Relaxed crystal structures

ReB (P63/mmc), relaxed in r2SCAN:
{"group": "P6_3/mmc", "cell": {"a": 2.885, "c": 5.908}, "sites": [["Re", "2a", 0, 0, 0], ["B", "2c", "1/3", "2/3", 0.25]]}

RuS (P63/mmc), relaxed in r2SCAN:
{"group": "P6_3/mmc", "cell": {"a": 3.484, "c": 5.467}, "sites": [["Ru", "2a", 0, 0, 0], ["S", "2c", "1/3", "2/3", 0.25]]}
